Relaxed structures from a DFT study of F2 adsorbed on AlN(0001), with NH2 on three in four of the top Al atoms and NH3 on the rest

They can include metastable forms and reference structures, such as a clean host or a free molecule. Learned potentials proposed many of the starting structures, and made any amorphous part.

A slab (Al48F2H36N60), relaxed in r2SCAN+rVV10 with the first 57 atoms held:
146
Lattice="10.7517 0 0 -5.3759 9.3113 0 0 0 29" pbc="T T F"
H 1.787 0.009 5
H -0.886 1.552 5
H 1.786 3.095 5
H 7.163 3.113 5
H 4.49 4.656 5
H 1.787 6.216 5
H 7.163 6.199 5
H -0.885 7.759 5
H 1.787 9.303 5
N 7.169 0.002 6.022
N 4.48 1.552 6.023
N 9.854 1.552 6.022
N 1.793 3.106 6.022
N 7.169 3.103 6.022
N -0.896 4.656 6.023
N 4.478 4.656 6.022
N -3.583 6.209 6.023
N 1.793 6.206 6.022
N -0.897 7.76 6.023
N 4.48 7.759 6.023
N -3.583 9.31 6.023
Al 3.621 0.063 6.587
Al 0.896 1.552 6.617
Al 6.199 1.552 6.587
Al 3.62 3.041 6.587
Al -1.755 3.167 6.587
Al 0.823 4.656 6.587
Al 6.272 4.656 6.617
Al -1.755 6.144 6.587
Al 3.62 6.271 6.587
Al 0.896 7.76 6.617
Al 6.199 7.759 6.587
Al 3.621 9.248 6.587
N 3.584 0 8.482
N 8.96 0 8.482
N 0.896 1.552 8.482
N 6.272 1.552 8.482
N -1.792 3.104 8.482
N 3.584 3.104 8.482
N 0.896 4.656 8.482
N 6.272 4.656 8.482
N -1.792 6.207 8.482
N 3.584 6.207 8.482
N -4.48 7.759 8.482
N 0.896 7.759 8.482
Al 1.792 0 9.07
Al 7.168 0 9.07
Al -0.896 1.552 9.07
Al 4.48 1.552 9.07
Al 1.792 3.104 9.07
Al 7.168 3.104 9.07
Al -0.896 4.656 9.07
Al 4.48 4.656 9.07
Al -3.584 6.207 9.07
Al 1.792 6.207 9.07
Al -0.896 7.759 9.07
Al 4.48 7.759 9.07
N -0.888 1.552 10.946
N 7.165 3.104 10.943
N 7.164 6.207 10.947
N 1.786 9.308 10.946
N 1.794 0.006 10.951
N 4.478 1.549 10.956
N 1.792 3.1 10.955
N -0.894 4.658 10.955
N 4.48 4.653 10.96
N 1.791 6.213 10.953
N -0.894 7.759 10.95
N 4.481 7.763 10.955
Al 8.951 0.01 11.555
Al 6.272 1.55 11.571
Al 0.898 1.551 11.585
Al 3.581 3.091 11.57
Al 8.957 3.099 11.552
Al 0.902 4.656 11.565
Al 6.28 4.653 11.563
Al -1.795 6.213 11.563
Al 3.581 6.213 11.553
Al -4.472 7.767 11.562
Al 0.891 7.763 11.583
Al -1.791 9.306 11.583
N 8.952 0.012 13.43
N 6.278 1.551 13.445
N 8.954 3.1 13.423
N 0.903 4.658 13.45
N 6.271 4.653 13.44
N -1.807 6.204 13.443
N 3.591 6.216 13.449
N -4.478 7.771 13.442
N 0.899 1.555 13.465
N 3.586 3.096 13.469
N 0.893 7.758 13.458
N -1.787 9.3 13.464
Al -0.904 4.649 13.977
Al 4.485 4.641 13.957
Al 4.483 7.787 13.966
Al 1.806 0.008 14.1
Al 7.167 0.002 14.087
Al 4.503 1.54 14.075
Al -0.9 1.563 14.056
Al 1.783 3.104 14.098
Al 7.169 3.102 14.082
Al 1.78 6.211 14.072
Al 7.156 6.209 14.065
Al -0.894 7.742 14.097
N 4.502 1.47 15.947
N 9.878 1.488 15.916
N 1.675 3.146 15.948
N 7.265 3.266 15.915
N -0.931 4.628 15.903
N 4.42 5.048 15.888
N 1.975 6.193 15.933
N 6.934 6.259 15.911
N -0.844 7.593 15.932
N 4.491 7.967 15.908
N -3.597 9.231 15.946
N 1.874 9.197 15.92
H 3.482 5.581 16.07
H 5.304 5.614 16.077
H 4.523 9.008 16.087
H 4.341 0.485 16.161
H -0.115 4.101 16.242
H -1.815 4.15 16.186
H -0.903 5.613 16.217
H -3.606 7.202 16.247
H 1.838 7.162 16.243
H -0.085 2.003 16.294
H 3.697 1.976 16.3
H 5.311 7.539 16.334
H 8.059 0.272 16.384
H 9.071 1.901 16.369
H 1.795 2.23 16.366
H 7.215 2.392 16.43
H 6.523 3.79 16.361
H 3.651 7.617 16.361
H 2.593 0.155 16.489
H 6.477 0.233 16.473
H 0.977 0.259 16.458
H 2.256 3.775 16.486
H 1.341 5.628 16.48
H 7.424 5.591 16.492
H -1.668 7.688 16.507
H -0.034 7.863 16.471
F 4.453 4.062 16.914
H 5.377 1.706 17.073
F 5.941 1.703 17.941

A slab (Al48F2H36N60), relaxed in r2SCAN+rVV10 with the first 57 atoms held:
146
Lattice="10.7517 0 0 -5.3759 9.3113 0 0 0 29" pbc="T T F"
H 1.787 0.009 5
H -0.886 1.552 5
H 1.786 3.095 5
H 7.163 3.113 5
H 4.49 4.656 5
H 1.787 6.216 5
H 7.163 6.199 5
H -0.885 7.759 5
H 1.787 9.303 5
N 7.169 0.002 6.022
N 4.48 1.552 6.023
N 9.854 1.552 6.022
N 1.793 3.106 6.022
N 7.169 3.103 6.022
N -0.896 4.656 6.023
N 4.478 4.656 6.022
N -3.583 6.209 6.023
N 1.793 6.206 6.022
N -0.897 7.76 6.023
N 4.48 7.759 6.023
N -3.583 9.31 6.023
Al 3.621 0.063 6.587
Al 0.896 1.552 6.617
Al 6.199 1.552 6.587
Al 3.62 3.041 6.587
Al -1.755 3.167 6.587
Al 0.823 4.656 6.587
Al 6.272 4.656 6.617
Al -1.755 6.144 6.587
Al 3.62 6.271 6.587
Al 0.896 7.76 6.617
Al 6.199 7.759 6.587
Al 3.621 9.248 6.587
N 3.584 0 8.482
N 8.96 0 8.482
N 0.896 1.552 8.482
N 6.272 1.552 8.482
N -1.792 3.104 8.482
N 3.584 3.104 8.482
N 0.896 4.656 8.482
N 6.272 4.656 8.482
N -1.792 6.207 8.482
N 3.584 6.207 8.482
N -4.48 7.759 8.482
N 0.896 7.759 8.482
Al 1.792 0 9.07
Al 7.168 0 9.07
Al -0.896 1.552 9.07
Al 4.48 1.552 9.07
Al 1.792 3.104 9.07
Al 7.168 3.104 9.07
Al -0.896 4.656 9.07
Al 4.48 4.656 9.07
Al -3.584 6.207 9.07
Al 1.792 6.207 9.07
Al -0.896 7.759 9.07
Al 4.48 7.759 9.07
N 1.791 0.002 10.947
N 1.789 3.104 10.946
N 4.483 4.652 10.947
N 1.79 6.211 10.949
N 7.167 6.203 10.947
N -0.889 7.759 10.95
N -0.895 1.556 10.956
N 4.481 1.55 10.957
N 7.165 3.105 10.954
N -0.898 4.658 10.956
N 4.479 7.757 10.956
N 1.792 9.31 10.954
Al 8.959 -0.001 11.56
Al 0.902 1.554 11.562
Al 6.275 1.551 11.572
Al 3.58 3.106 11.562
Al 8.954 3.111 11.565
Al 0.898 4.659 11.566
Al 6.269 4.656 11.579
Al -1.794 6.214 11.567
Al 3.581 6.198 11.565
Al -4.475 7.756 11.558
Al 0.899 7.759 11.584
Al -1.793 9.304 11.563
N 0.894 1.552 13.437
N 3.568 3.094 13.441
N 0.893 4.661 13.444
N 6.269 4.653 13.449
N -1.797 6.215 13.447
N 3.587 6.194 13.445
N 6.274 7.753 13.436
N -1.799 9.302 13.444
N 8.973 0.006 13.452
N 6.269 1.548 13.463
N -1.795 3.116 13.46
N 0.906 7.763 13.459
Al 4.468 1.544 13.984
Al -0.891 1.58 13.992
Al -0.893 4.677 14.023
Al 4.484 7.746 13.981
Al 1.774 3.104 14.072
Al 7.16 3.106 14.094
Al 4.482 4.631 14.082
Al 1.794 6.208 14.086
Al 7.164 6.197 14.07
Al -0.89 7.751 14.088
Al -3.594 9.305 14.059
Al 1.793 9.307 14.094
F -0.924 4.672 15.738
N 7.328 0.032 15.935
N 9.808 1.3 15.937
N 4.344 1.416 15.931
N 1.772 3.043 15.913
N 7.154 3.019 15.944
N 4.482 4.417 15.901
N 7.016 6.212 15.923
N 1.906 6.254 15.933
N 4.477 7.551 15.92
N -0.889 7.773 15.935
N -3.873 9.272 15.886
H -0.065 0.704 16.04
H 8.924 0.71 16.026
H 5.312 6.956 16.131
H 4.198 0.43 16.208
H 3.541 1.989 16.23
H 3.588 7.094 16.183
H 6.281 3.447 16.258
H 3.675 3.967 16.317
H 7.045 5.279 16.314
H 2.487 5.523 16.327
H -0.01 8.068 16.341
H -3.861 8.341 16.278
H 6.995 0.837 16.45
H 5.168 1.784 16.4
H 1.389 2.273 16.438
H 7.901 3.564 16.357
H 1.452 3.88 16.382
H 1.025 6.241 16.432
H -3.019 6.73 16.418
H -1.126 6.897 16.385
H 4.578 8.379 16.49
H 1.89 8.482 16.465
H 1.99 0.52 16.572
H 4.904 5.04 16.573
H -0.788 3.15 16.714
N -0.936 2.206 17.074
H 8.869 2.188 17.445
H 0.164 1.754 18.042
F 0.954 1.411 18.539

A slab (Al48F2H36N60), relaxed in r2SCAN+rVV10 with the first 57 atoms held:
146
Lattice="10.7517 0 0 -5.3759 9.3113 0 0 0 29" pbc="T T F"
H 1.787 0.009 5
H -0.886 1.552 5
H 1.786 3.095 5
H 7.163 3.113 5
H 4.49 4.656 5
H 1.787 6.216 5
H 7.163 6.199 5
H -0.885 7.759 5
H 1.787 9.303 5
N 7.169 0.002 6.022
N 4.48 1.552 6.023
N 9.854 1.552 6.022
N 1.793 3.106 6.022
N 7.169 3.103 6.022
N -0.896 4.656 6.023
N 4.478 4.656 6.022
N -3.583 6.209 6.023
N 1.793 6.206 6.022
N -0.897 7.76 6.023
N 4.48 7.759 6.023
N -3.583 9.31 6.023
Al 3.621 0.063 6.587
Al 0.896 1.552 6.617
Al 6.199 1.552 6.587
Al 3.62 3.041 6.587
Al -1.755 3.167 6.587
Al 0.823 4.656 6.587
Al 6.272 4.656 6.617
Al -1.755 6.144 6.587
Al 3.62 6.271 6.587
Al 0.896 7.76 6.617
Al 6.199 7.759 6.587
Al 3.621 9.248 6.587
N 3.584 0 8.482
N 8.96 0 8.482
N 0.896 1.552 8.482
N 6.272 1.552 8.482
N -1.792 3.104 8.482
N 3.584 3.104 8.482
N 0.896 4.656 8.482
N 6.272 4.656 8.482
N -1.792 6.207 8.482
N 3.584 6.207 8.482
N -4.48 7.759 8.482
N 0.896 7.759 8.482
Al 1.792 0 9.07
Al 7.168 0 9.07
Al -0.896 1.552 9.07
Al 4.48 1.552 9.07
Al 1.792 3.104 9.07
Al 7.168 3.104 9.07
Al -0.896 4.656 9.07
Al 4.48 4.656 9.07
Al -3.584 6.207 9.07
Al 1.792 6.207 9.07
Al -0.896 7.759 9.07
Al 4.48 7.759 9.07
N 1.784 0.004 10.95
N -0.894 1.551 10.948
N 7.162 3.101 10.946
N -0.887 4.674 10.936
N 7.16 6.198 10.948
N -0.889 7.768 10.947
N 4.479 1.553 10.961
N 1.787 3.097 10.954
N 4.485 4.649 10.96
N 1.799 6.211 10.954
N 4.478 7.756 10.959
N 1.792 9.305 10.956
Al -1.786 3.123 11.508
Al -1.797 6.221 11.548
Al 6.274 1.544 11.568
Al 0.893 1.551 11.584
Al 3.576 3.104 11.579
Al 6.274 4.647 11.587
Al 0.903 4.659 11.563
Al 3.59 6.198 11.584
Al -4.478 7.757 11.568
Al 0.899 7.753 11.586
Al -1.802 9.31 11.563
Al 3.583 9.308 11.566
N 3.558 0.004 13.441
N -1.773 3.158 13.357
N 0.895 4.662 13.439
N -1.801 6.236 13.416
N -4.473 7.75 13.441
N 8.968 0.009 13.459
N 6.28 1.537 13.464
N 0.861 1.552 13.475
N 3.561 3.089 13.466
N 6.295 4.616 13.479
N 3.608 6.186 13.473
N 0.9 7.744 13.467
Al 4.471 1.537 14
Al 9.81 1.601 13.99
Al 7.23 3.07 14.02
Al -0.902 4.7 13.976
Al 4.497 7.757 14.034
Al 1.764 0.002 14.095
Al 1.758 3.106 14.101
Al 4.503 4.612 14.107
Al 1.808 6.191 14.088
Al 7.17 6.195 14.074
Al -0.903 7.774 14.054
Al 1.803 9.281 14.107
N 9.226 2.015 15.811
N 7.842 2.57 15.819
N 1.75 0.072 15.944
N 4.535 1.427 15.937
N 1.526 3.067 15.924
N 4.614 4.336 15.923
N -0.878 4.912 15.903
N 1.934 6.17 15.926
N 7.079 6.165 15.906
N 4.557 7.636 15.943
N -0.878 7.702 15.905
H -0.817 5.963 16.044
N 1.755 9.144 15.954
H 5.32 0.823 16.23
H 7.269 1.803 16.171
H -0.917 2.754 16.158
H 3.725 7.127 16.248
H 5.405 7.076 16.166
H 1.745 8.143 16.156
H 3.645 1.037 16.283
H 4.688 2.376 16.298
H -0.027 4.481 16.262
H 2.663 5.609 16.344
H -0.065 8.132 16.333
H 0.959 0.523 16.401
H 3.789 4.025 16.421
H 7.048 5.282 16.408
H -2.949 6.657 16.415
H -1.669 8.102 16.396
H -3.615 8.478 16.4
H 1.719 2.226 16.451
H 1.77 3.861 16.497
H -1.652 4.64 16.54
H 4.576 8.498 16.55
H 7.892 0.137 16.555
H 9.39 1.25 16.635
H 5.172 4.897 16.551
H 1.174 6.25 16.585
H 7.825 3.342 16.753
F 9.79 0.38 17.511
F 7.947 4.123 17.646

A slab (Al48F2H36N60), relaxed in r2SCAN+rVV10 with the first 57 atoms held:
146
Lattice="10.7517 0 0 -5.3759 9.3113 0 0 0 29" pbc="T T F"
H 1.787 0.009 5
H -0.886 1.552 5
H 1.786 3.095 5
H 7.163 3.113 5
H 4.49 4.656 5
H 1.787 6.216 5
H 7.163 6.199 5
H -0.885 7.759 5
H 1.787 9.303 5
N 7.169 0.002 6.022
N 4.48 1.552 6.023
N 9.854 1.552 6.022
N 1.793 3.106 6.022
N 7.169 3.103 6.022
N -0.896 4.656 6.023
N 4.478 4.656 6.022
N -3.583 6.209 6.023
N 1.793 6.206 6.022
N -0.897 7.76 6.023
N 4.48 7.759 6.023
N -3.583 9.31 6.023
Al 3.621 0.063 6.587
Al 0.896 1.552 6.617
Al 6.199 1.552 6.587
Al 3.62 3.041 6.587
Al -1.755 3.167 6.587
Al 0.823 4.656 6.587
Al 6.272 4.656 6.617
Al -1.755 6.144 6.587
Al 3.62 6.271 6.587
Al 0.896 7.76 6.617
Al 6.199 7.759 6.587
Al 3.621 9.248 6.587
N 3.584 0 8.482
N 8.96 0 8.482
N 0.896 1.552 8.482
N 6.272 1.552 8.482
N -1.792 3.104 8.482
N 3.584 3.104 8.482
N 0.896 4.656 8.482
N 6.272 4.656 8.482
N -1.792 6.207 8.482
N 3.584 6.207 8.482
N -4.48 7.759 8.482
N 0.896 7.759 8.482
Al 1.792 0 9.07
Al 7.168 0 9.07
Al -0.896 1.552 9.07
Al 4.48 1.552 9.07
Al 1.792 3.104 9.07
Al 7.168 3.104 9.07
Al -0.896 4.656 9.07
Al 4.48 4.656 9.07
Al -3.584 6.207 9.07
Al 1.792 6.207 9.07
Al -0.896 7.759 9.07
Al 4.48 7.759 9.07
N 1.787 0.003 10.95
N 7.166 -0.001 10.948
N 7.167 3.111 10.949
N 4.483 4.652 10.947
N 7.165 6.205 10.947
N -0.892 7.758 10.946
N 4.481 1.549 10.956
N -0.893 1.55 10.961
N 1.786 3.102 10.954
N -0.891 4.659 10.956
N 1.794 6.213 10.952
N 4.479 7.755 10.952
Al 0.901 1.549 11.574
Al 6.28 1.555 11.565
Al -1.796 3.11 11.556
Al 3.583 3.106 11.555
Al 0.904 4.666 11.566
Al 6.269 4.66 11.583
Al -1.798 6.214 11.561
Al 3.589 6.201 11.576
Al 0.897 7.763 11.579
Al 6.271 7.755 11.57
Al -1.796 9.302 11.558
Al 3.579 9.299 11.563
N 6.278 1.563 13.447
N -1.787 3.114 13.443
N 3.567 3.09 13.431
N -1.792 6.209 13.437
N -4.478 7.756 13.445
N -1.805 9.298 13.436
N 3.58 9.298 13.446
N 0.894 1.554 13.472
N 0.908 4.673 13.46
N 6.27 4.66 13.455
N 3.599 6.188 13.452
N 0.896 7.772 13.45
Al 4.475 1.538 13.975
Al 9.838 1.541 13.982
Al 1.794 3.125 14.035
Al -0.889 4.67 13.985
Al 7.161 0.006 14.093
Al 7.158 3.115 14.083
Al 4.489 4.626 14.098
Al -3.581 6.205 14.09
Al 1.82 6.242 14.093
Al 4.487 7.731 14.055
Al -0.891 7.756 14.063
Al -3.589 9.3 14.077
N 1.866 0 15.944
N 7.053 0.082 15.938
N 4.503 1.463 15.898
N 9.726 1.691 15.912
N 1.554 2.841 15.915
N 7.356 3.125 15.941
N 4.472 4.305 15.9
N -0.802 4.795 15.929
N -3.462 6.139 15.909
N 1.958 6.43 15.899
N -0.832 7.629 15.919
N 4.548 7.807 15.936
H 8.865 2.29 16.114
H -0.813 5.839 16.112
H 5.356 0.938 16.17
H 3.679 0.958 16.246
H -0.149 2.164 16.205
H 4.535 2.462 16.207
H 7.263 4.116 16.195
H 5.275 8.474 16.176
H 2.111 2.087 16.301
H 3.555 4.276 16.331
H 0 8.077 16.286
H 3.656 8.166 16.264
H -3.504 8.358 16.304
H 9.622 0.819 16.415
H -1.61 4.386 16.396
H 0.048 4.428 16.351
H 2.758 6.021 16.361
H -2.632 6.435 16.397
H -1.6 8.079 16.402
H 1.851 8.491 16.376
H 1.218 0.512 16.524
H 7.45 0.818 16.501
H 6.624 2.677 16.477
H 1.18 6.366 16.536
H 5.027 4.849 16.551
H 6.525 6.171 16.573
F 1.762 3.86 16.936
H 4.801 6.932 16.951
F 5.065 6.358 17.824

A slab (Al48F2H36N60), relaxed in r2SCAN+rVV10 with the first 57 atoms held:
146
Lattice="10.7517 0 0 -5.3759 9.3113 0 0 0 29" pbc="T T F"
H 1.787 0.009 5
H -0.886 1.552 5
H 1.786 3.095 5
H 7.163 3.113 5
H 4.49 4.656 5
H 1.787 6.216 5
H 7.163 6.199 5
H -0.885 7.759 5
H 1.787 9.303 5
N 7.169 0.002 6.022
N 4.48 1.552 6.023
N 9.854 1.552 6.022
N 1.793 3.106 6.022
N 7.169 3.103 6.022
N -0.896 4.656 6.023
N 4.478 4.656 6.022
N -3.583 6.209 6.023
N 1.793 6.206 6.022
N -0.897 7.76 6.023
N 4.48 7.759 6.023
N -3.583 9.31 6.023
Al 3.621 0.063 6.587
Al 0.896 1.552 6.617
Al 6.199 1.552 6.587
Al 3.62 3.041 6.587
Al -1.755 3.167 6.587
Al 0.823 4.656 6.587
Al 6.272 4.656 6.617
Al -1.755 6.144 6.587
Al 3.62 6.271 6.587
Al 0.896 7.76 6.617
Al 6.199 7.759 6.587
Al 3.621 9.248 6.587
N 3.584 0 8.482
N 8.96 0 8.482
N 0.896 1.552 8.482
N 6.272 1.552 8.482
N -1.792 3.104 8.482
N 3.584 3.104 8.482
N 0.896 4.656 8.482
N 6.272 4.656 8.482
N -1.792 6.207 8.482
N 3.584 6.207 8.482
N -4.48 7.759 8.482
N 0.896 7.759 8.482
Al 1.792 0 9.07
Al 7.168 0 9.07
Al -0.896 1.552 9.07
Al 4.48 1.552 9.07
Al 1.792 3.104 9.07
Al 7.168 3.104 9.07
Al -0.896 4.656 9.07
Al 4.48 4.656 9.07
Al -3.584 6.207 9.07
Al 1.792 6.207 9.07
Al -0.896 7.759 9.07
Al 4.48 7.759 9.07
N 7.163 0 10.95
N 1.784 3.104 10.947
N 7.167 3.11 10.948
N 4.483 4.655 10.947
N 1.79 6.212 10.946
N 1.79 0.006 10.952
N -0.894 1.551 10.951
N 4.477 1.555 10.957
N -0.898 4.656 10.959
N 7.164 6.205 10.951
N -0.895 7.759 10.955
N 4.479 7.762 10.956
Al 3.581 0.002 11.556
Al 8.955 0.006 11.568
Al 0.892 1.557 11.583
Al 6.277 1.561 11.563
Al 3.572 3.113 11.559
Al 8.956 3.097 11.57
Al 0.9 4.66 11.568
Al 6.27 4.655 11.584
Al -1.8 6.206 11.558
Al 3.583 6.203 11.562
Al -4.478 7.762 11.563
Al 0.901 7.759 11.569
N 8.944 0.001 13.45
N 6.27 1.571 13.441
N 3.562 3.111 13.435
N 0.895 4.671 13.447
N 3.584 6.203 13.437
N -4.475 7.766 13.444
N 0.889 7.761 13.448
N 0.897 1.556 13.46
N 8.963 3.097 13.451
N 6.27 4.659 13.458
N -1.799 6.208 13.453
N -1.786 9.308 13.45
Al 4.478 1.574 13.962
Al -0.896 4.646 13.985
Al -0.893 7.742 13.99
Al 4.474 7.759 13.988
Al 1.782 0.009 14.066
Al 7.152 0.01 14.071
Al 9.857 1.543 14.104
Al 1.776 3.121 14.09
Al 7.179 3.116 14.106
Al 4.478 4.653 14.076
Al 1.799 6.222 14.093
Al 7.151 6.207 14.084
F -0.892 4.701 15.712
N 1.898 0.018 15.938
N 6.913 0.073 15.908
N 9.899 1.392 15.94
N 4.421 1.706 15.902
N 7.21 3.054 15.937
N 1.743 3.277 15.917
N 4.517 4.496 15.915
N 7.044 6.216 15.935
N 1.897 6.412 15.922
N 4.46 7.752 15.914
N -0.927 8.069 15.944
H -0.068 8.692 16.009
H 4.464 2.738 16.111
H -1.785 8.646 16.074
H 5.255 7.191 16.248
H 3.558 7.311 16.198
H 4.536 8.729 16.241
H 1.253 0.715 16.299
H 7.119 1.007 16.267
H 3.571 1.28 16.281
H 5.238 1.264 16.324
H 1.016 3.85 16.32
H 7.201 5.271 16.279
H 9.01 1.401 16.421
H -0.268 2.068 16.415
H 3.604 4.456 16.353
H 5.116 5.122 16.436
H 2.152 5.546 16.38
H 1.077 6.729 16.436
H -3.825 8.472 16.355
H 8.05 3.191 16.478
H 6.422 3.41 16.461
H -3.07 6.791 16.468
H 1.97 8.68 16.491
H 2.021 2.602 16.612
H -1.218 6.282 16.823
N -0.774 7.161 17.058
H -1.023 4.18 17.151
H -1.238 7.561 17.867
F -1.149 3.925 18.054

A slab (Al48H36N60), relaxed in r2SCAN+rVV10 with the first 57 atoms held:
144
Lattice="10.7517 0 0 -5.3759 9.3113 0 0 0 29" pbc="T T F"
H 1.787 0.009 5
H -0.886 1.552 5
H 1.786 3.095 5
H 7.163 3.113 5
H 4.49 4.656 5
H 1.787 6.216 5
H 7.163 6.199 5
H -0.885 7.759 5
H 1.787 9.303 5
N 7.169 0.002 6.022
N 4.48 1.552 6.023
N 9.854 1.552 6.022
N 1.793 3.106 6.022
N 7.169 3.103 6.022
N -0.896 4.656 6.023
N 4.478 4.656 6.022
N -3.583 6.209 6.023
N 1.793 6.206 6.022
N -0.897 7.76 6.023
N 4.48 7.759 6.023
N -3.583 9.31 6.023
Al 3.621 0.063 6.587
Al 0.896 1.552 6.617
Al 6.199 1.552 6.587
Al 3.62 3.041 6.587
Al -1.755 3.167 6.587
Al 0.823 4.656 6.587
Al 6.272 4.656 6.617
Al -1.755 6.144 6.587
Al 3.62 6.271 6.587
Al 0.896 7.76 6.617
Al 6.199 7.759 6.587
Al 3.621 9.248 6.587
N 3.584 0 8.482
N 8.96 0 8.482
N 0.896 1.552 8.482
N 6.272 1.552 8.482
N -1.792 3.104 8.482
N 3.584 3.104 8.482
N 0.896 4.656 8.482
N 6.272 4.656 8.482
N -1.792 6.207 8.482
N 3.584 6.207 8.482
N -4.48 7.759 8.482
N 0.896 7.759 8.482
Al 1.792 0 9.07
Al 7.168 0 9.07
Al -0.896 1.552 9.07
Al 4.48 1.552 9.07
Al 1.792 3.104 9.07
Al 7.168 3.104 9.07
Al -0.896 4.656 9.07
Al 4.48 4.656 9.07
Al -3.584 6.207 9.07
Al 1.792 6.207 9.07
Al -0.896 7.759 9.07
Al 4.48 7.759 9.07
N -0.892 1.551 10.949
N 1.786 3.1 10.947
N 4.485 4.654 10.948
N 1.789 6.21 10.946
N 1.793 0.005 10.952
N 4.481 1.555 10.958
N 7.17 3.108 10.952
N -0.898 4.653 10.953
N 7.167 6.204 10.952
N -0.894 7.756 10.957
N 4.482 7.76 10.955
N 1.787 9.31 10.95
Al 3.583 0.001 11.559
Al 8.957 0.005 11.562
Al 0.893 1.553 11.583
Al 6.279 1.559 11.565
Al -1.789 3.098 11.578
Al 3.574 3.111 11.559
Al 0.894 4.654 11.565
Al 6.274 4.654 11.582
Al -1.794 6.199 11.567
Al 3.582 6.202 11.554
Al -4.472 7.761 11.564
Al 0.901 7.758 11.568
N 3.572 3.112 13.439
N 0.898 4.656 13.437
N 3.578 6.202 13.429
N -4.472 7.765 13.446
N 3.571 9.306 13.44
N 3.597 0 13.452
N 0.898 1.551 13.459
N 6.275 1.564 13.451
N -1.783 3.089 13.458
N 6.273 4.655 13.459
N -1.794 6.202 13.458
N 0.894 7.757 13.45
Al 4.482 1.572 13.97
Al -0.895 7.738 13.999
Al 4.477 7.754 13.973
Al 1.787 0.003 14.079
Al 7.161 0.002 14.064
Al 9.862 1.534 14.104
Al 1.784 3.11 14.08
Al 7.187 3.113 14.089
Al -0.887 4.64 14.066
Al 4.481 4.66 14.062
Al 1.789 6.202 14.065
Al 7.159 6.208 14.092
H -0.854 4.643 15.69
N 1.974 0.021 15.931
N 6.971 0.055 15.922
N 9.9 1.333 15.94
N 4.491 1.754 15.913
N 7.296 3.045 15.935
N 1.779 3.063 15.931
N 4.499 4.575 15.924
N 7.047 6.245 15.937
N 1.846 6.29 15.919
N 4.482 7.736 15.903
N -0.936 8.036 15.947
H 4.519 2.796 16.108
H -0.059 8.602 16.075
H -1.789 8.654 16.055
H 7.186 1.015 16.213
H 3.641 7.239 16.231
H 5.325 7.218 16.21
H 4.503 8.737 16.203
H 1.763 0.963 16.264
H 5.302 1.306 16.338
H 3.645 1.374 16.336
H 8.154 3.435 16.31
H 3.69 5.036 16.331
H 5.298 5.082 16.297
H 7.258 5.321 16.302
H -0.043 1.703 16.419
H 9.081 1.659 16.436
H 0.925 3.416 16.351
H 1.595 5.415 16.365
H 1.27 6.996 16.351
H 6.534 3.377 16.512
H 2.553 3.451 16.452
H -3.068 6.842 16.456
H -3.946 8.696 16.496
H 2.195 8.77 16.477
H -0.783 6.156 16.658
N -1.05 7.07 17.026
H -0.386 7.329 17.749
